Relaxed structures: Pbcn Mo2C(010) on Pnma TiSi(210)

2 cells of Mo2C(010) on 1 of TiSi(210), with [001] along [001]; the film is strained by +3.2% and −4.2% in the plane and +0.5% along its normal. The learned potential PET-MAD placed the film on the substrate, for up to three pairs of terminations. DFT then relaxed up to 6 Å on each side of the interface, with the rest of the substrate held and the rest of the film rigid, and the same atoms of each slab alone.

The interface (16 C, 32 Mo, 20 Si and 20 Ti atoms), relaxed in r2SCAN+rVV10:
88
Lattice="4.9881 0 0 0 9.7399 0 0 0 36" pbc="T T F"
Si 0.737 1.668 6.537
Si 1.755 6.538 6.537
Ti 1.88 4.033 6.977
Ti 0.613 8.901 6.975
Si 3.159 8.303 7.249
Si 4.323 3.433 7.25
Ti 3.141 1.139 7.394
Ti 4.34 6.01 7.396
Si 0.66 4.338 9.12
Si 1.832 9.208 9.118
Ti 0.654 1.777 9.206
Ti 1.839 6.647 9.206
Ti 3.108 3.752 9.716
Ti 4.372 8.623 9.717
Si 3.243 1.203 9.896
Si 4.238 6.073 9.896
Si 1.772 2.121 11.511
Si 0.722 6.991 11.511
Ti 0.639 4.425 11.657
Ti 1.855 9.295 11.657
Ti 4.349 1.549 12.149
Ti 3.133 6.419 12.149
Si 3.219 3.854 12.298
Si 4.279 8.733 12.281
Si 1.768 4.783 13.942
Ti 0.584 7.063 14
Si 0.681 9.641 14.022
Ti 1.891 2.215 14.063
Ti 3.108 9.089 14.516
Ti 4.337 4.231 14.606
Si 3.165 6.543 14.684
Si 4.273 1.643 14.8
Si 1.546 7.58 16.24
Si 0.826 2.728 16.275
Ti 1.964 5.028 16.506
Ti 4.162 6.992 16.965
Si 2.95 9.243 16.985
Ti 0.45 0.299 17.085
Ti 3.275 2.252 17.14
Si 4.561 4.479 17.263
C 4.545 1.437 18.781
Mo 1.041 2.828 18.777
Mo 1.38 7.456 18.765
C 4.656 6.387 18.92
Mo 2.937 5.222 18.991
Mo 2.793 0.398 19.15
Mo 0.369 0.266 20.357
Mo 3.68 2.677 20.359
C 2.027 3.893 20.353
Mo 3.779 7.564 20.439
C 2.041 8.693 20.389
Mo 0.414 5.172 20.478
Mo 1.201 2.636 21.833
Mo 2.894 0.255 21.922
C 4.543 3.869 21.901
Mo 2.894 5.144 21.89
Mo 1.24 7.526 21.899
C 4.569 8.784 21.927
Mo 0.39 0.233 23.432
C 2.042 1.477 23.415
Mo 3.711 2.689 23.416
Mo 0.395 5.074 23.431
C 2.055 6.319 23.43
Mo 3.722 7.556 23.427
Mo 2.886 0.218 24.916
C 4.547 1.46 24.928
Mo 1.223 2.7 24.916
Mo 2.886 5.088 24.916
C 4.547 6.33 24.928
Mo 1.223 7.57 24.916
C 2.051 3.898 26.432
C 2.051 8.768 26.432
Mo 0.393 0.258 26.465
Mo 3.707 2.664 26.46
Mo 0.393 5.128 26.465
Mo 3.707 7.534 26.46
Mo 2.885 0.278 27.916
Mo 1.22 2.644 27.908
Mo 2.885 5.148 27.916
Mo 1.22 7.514 27.908
C 4.543 3.89 27.998
C 4.543 8.76 27.998
Mo 0.381 0.435 29.303
Mo 3.724 2.47 29.303
Mo 0.381 5.305 29.303
Mo 3.724 7.34 29.303
C 2.044 1.467 29.498
C 2.044 6.337 29.498

The strained slab of Pbcn Mo2C(010) alone (16 C and 32 Mo atoms), relaxed in r2SCAN+rVV10:
48
Lattice="4.9881 0 0 0 9.7399 0 0 0 24" pbc="T T F"
C 4.537 1.419 6.638
C 4.537 6.289 6.638
Mo 2.853 0.441 6.812
Mo 1.24 2.382 6.81
Mo 2.853 5.311 6.812
Mo 1.24 7.252 6.81
C 2.045 3.847 8.089
C 2.045 8.717 8.089
Mo 0.385 0.233 8.291
Mo 3.708 2.597 8.294
Mo 0.385 5.103 8.291
Mo 3.708 7.467 8.294
Mo 2.883 0.236 9.671
Mo 1.209 2.595 9.67
Mo 2.883 5.106 9.671
Mo 1.209 7.465 9.67
C 4.54 3.851 9.755
C 4.54 8.721 9.755
Mo 0.384 0.184 11.245
C 2.046 1.415 11.237
Mo 3.707 2.647 11.246
Mo 0.384 5.054 11.245
C 2.046 6.285 11.237
Mo 3.707 7.517 11.246
Mo 2.878 0.174 12.743
Mo 1.215 2.656 12.742
Mo 2.878 5.044 12.743
Mo 1.215 7.526 12.742
C 4.539 1.416 12.755
C 4.539 6.286 12.755
Mo 0.385 0.214 14.291
Mo 3.699 2.62 14.287
C 2.043 3.854 14.258
Mo 0.385 5.084 14.291
Mo 3.699 7.49 14.287
C 2.043 8.724 14.258
Mo 2.877 0.234 15.742
Mo 1.213 2.6 15.734
Mo 2.877 5.104 15.742
Mo 1.213 7.47 15.734
C 4.535 3.846 15.825
C 4.535 8.716 15.825
Mo 0.373 0.391 17.129
Mo 3.716 2.426 17.13
Mo 0.373 5.261 17.129
Mo 3.716 7.296 17.13
C 2.036 1.423 17.324
C 2.036 6.293 17.324

The interface (16 C, 32 Mo, 20 Si and 20 Ti atoms), relaxed in r2SCAN+rVV10:
88
Lattice="4.9881 0 0 0 9.7399 0 0 0 38.4" pbc="T T F"
Si 0.737 1.668 7.693
Si 1.755 6.538 7.692
Ti 1.88 4.033 8.132
Ti 0.613 8.901 8.13
Si 4.323 3.433 8.406
Si 3.159 8.303 8.404
Ti 3.141 1.139 8.549
Ti 4.34 6.01 8.551
Si 0.66 4.338 10.276
Si 1.832 9.208 10.274
Ti 0.654 1.777 10.361
Ti 1.839 6.647 10.361
Ti 3.108 3.752 10.872
Ti 4.372 8.623 10.873
Si 3.243 1.203 11.052
Si 4.238 6.073 11.052
Si 1.772 2.121 12.667
Si 0.722 6.991 12.667
Ti 0.639 4.425 12.813
Ti 1.855 9.295 12.813
Ti 4.349 1.549 13.305
Ti 3.133 6.419 13.305
Si 3.2 3.864 13.428
Si 4.262 8.724 13.451
Si 0.718 9.661 15.101
Ti 1.904 2.203 15.161
Si 1.822 4.779 15.169
Ti 0.606 7.09 15.218
Ti 4.385 4.217 15.641
Ti 3.135 9.107 15.744
Si 4.31 1.68 15.851
Si 3.208 6.516 15.978
Si 0.953 2.709 17.42
Si 1.645 7.596 17.451
Ti 0.5 0.15 17.681
Si 4.548 4.449 18.073
Ti 3.348 2.183 18.163
Ti 2.036 5.178 18.254
Ti 4.193 7.161 18.328
Si 2.906 9.38 18.341
C 2.946 6.325 19.943
Mo 1.149 2.724 19.954
Mo 1.418 7.729 19.983
C 2.808 1.522 20.061
Mo 4.424 0.224 20.206
Mo 4.538 5.078 20.343
C 0.349 1.578 21.532
Mo 3.66 2.775 21.516
Mo 2.069 5.177 21.494
C 0.45 6.494 21.525
Mo 3.753 7.649 21.48
Mo 1.998 0.319 21.57
C 2.902 8.832 23.04
Mo 4.528 0.375 23.109
Mo 1.209 2.748 23.064
C 2.879 3.996 23.051
Mo 4.527 5.275 23.128
Mo 1.249 7.611 23.084
Mo 2.05 0.381 24.534
Mo 3.709 2.747 24.547
C 0.385 3.988 24.559
Mo 2.052 5.234 24.556
Mo 3.72 7.612 24.556
C 0.394 8.856 24.558
Mo 4.559 0.319 26.081
C 2.889 1.557 26.086
Mo 1.221 2.797 26.087
Mo 4.559 5.189 26.081
C 2.889 6.426 26.086
Mo 1.221 7.667 26.087
Mo 2.067 0.31 27.568
C 0.396 1.553 27.566
Mo 3.716 2.802 27.57
Mo 2.067 5.18 27.568
C 0.396 6.423 27.566
Mo 3.716 7.672 27.57
Mo 4.549 0.414 29.144
Mo 1.239 2.696 29.142
Mo 4.549 5.284 29.144
Mo 1.239 7.566 29.142
C 2.894 3.991 29.157
C 2.894 8.861 29.157
Mo 1.899 0.411 30.373
Mo 3.893 2.699 30.369
Mo 1.899 5.281 30.373
Mo 3.893 7.569 30.369
C 0.399 3.992 30.729
C 0.399 8.862 30.729

The strained slab of Pbcn Mo2C(010) alone (16 C and 32 Mo atoms), relaxed in r2SCAN+rVV10:
48
Lattice="4.9881 0 0 0 9.7399 0 0 0 24" pbc="T T F"
C 2.886 1.528 6.647
C 2.886 6.398 6.647
Mo 4.387 0.229 6.961
Mo 1.385 2.827 6.961
Mo 4.387 5.099 6.961
Mo 1.385 7.697 6.961
Mo 2.031 0.223 8.165
C 0.392 1.528 8.175
Mo 3.741 2.834 8.165
Mo 2.031 5.093 8.165
C 0.392 6.398 8.175
Mo 3.741 7.704 8.165
C 2.886 3.963 9.734
C 2.886 8.833 9.734
Mo 4.557 0.369 9.772
Mo 1.216 2.688 9.772
Mo 4.557 5.239 9.772
Mo 1.216 7.558 9.772
Mo 2.066 0.334 11.248
Mo 3.706 2.723 11.249
C 0.392 3.963 11.23
Mo 2.066 5.204 11.248
Mo 3.706 7.593 11.249
C 0.392 8.833 11.23
Mo 4.555 0.291 12.767
C 2.885 1.529 12.772
Mo 1.218 2.769 12.773
Mo 4.555 5.161 12.767
C 2.885 6.398 12.772
Mo 1.218 7.639 12.773
Mo 2.063 0.282 14.254
C 0.392 1.525 14.252
Mo 3.712 2.774 14.255
Mo 2.063 5.152 14.254
C 0.392 6.395 14.252
Mo 3.712 7.644 14.255
Mo 4.545 0.386 15.83
Mo 1.235 2.668 15.827
C 2.89 3.963 15.842
Mo 4.545 5.256 15.83
Mo 1.235 7.538 15.827
C 2.89 8.833 15.842
Mo 1.895 0.383 17.059
Mo 3.889 2.671 17.055
Mo 1.895 5.253 17.059
Mo 3.889 7.541 17.055
C 0.395 3.964 17.415
C 0.395 8.834 17.415
